Computed properties of Sr2PdAl2Ga (P-6m2)

Sr2PdAl2Ga was derived from Sr2PdGa3 (P-6m2; itself a constructed crystal) by replacing 66.7% of the Ga by Al in an ordered pattern.

How was it computed?
Structure relaxed by PBEsol in our DFT code. Relaxed separately: the hybrid HSE06 (our DFT code), the machine-learned potential PET-OMat-S and r2SCAN (VASP).

Computing times, on virtual CPUs of a shared AMD EPYC server
Method | k-points | One run
PBEsol (our DFT code) | 9×9×4 | 26 s on 1 CPU
r2SCAN (VASP) | 9×9×4 | not given
HSE06 (our DFT code) | 7×7×3 | 46 s on 2 CPUs
PET-OMat-S | n/a | under 1 s on 1 CPU
One run is the wall time to compute the 6-atom cell from scratch, at fixed geometry with those k-points, plus any analysis of its bands, orbitals and charges, which differs between methods.

HSE06 tends to make a metal's bands too wide and its moments too large, so a GGA is often nearer to measurement. The density of states is a broadened average over interpolated bands, and can be 20% or more from the value at the Fermi level itself.

Where are the atoms?
The crystal is hexagonal (P-6m2). Its primitive cell in JSON:
{"lattice_angstrom": [[4.338, 0.0, 0.0], [-2.169, 3.7568, 0.0], [0.0, 0.0, 9.263]], "species": ["Al", "Al", "Ga", "Sr", "Sr", "Pd"], "fractional": [[0.3333, 0.6667, 0.5], [0.6667, 0.3333, 0.0], [0.6667, 0.3333, 0.5], [0.0, 0.0, 0.2452], [0.0, 0.0, 0.7548], [0.3333, 0.6667, 0.0]]}

What does the calculation predict?
Property | PBEsol | HSE06 | PET-OMat-S | r2SCAN
Formation energy (eV/atom) | −0.453 | −0.507 | −0.476 | −0.524
Volume per atom (Å³) | 25.16 | 25.83 | 26.35 | 26.14
Bulk modulus (GPa) | 49 | 46 | 44 | n/a
Density of states within 0.4 eV of E_F (states/eV per atom) | 0.61 | 0.54 | n/a | 0.57
Shear modulus (GPa) | 27 | 22 | 22 | n/a
Debye temperature from elasticity (K) | 277 | 254 | 253 | n/a

It has no band gap in PBEsol. It has none in HSE06 either.

What is known of its stability?
At 0 K, PBEsol finds no imaginary vibration at the zone centre. Its PBEsol energy of mixing from Sr2PdGa3 and Sr2PdAl3 in the P-6m2 structure is −27 meV/atom.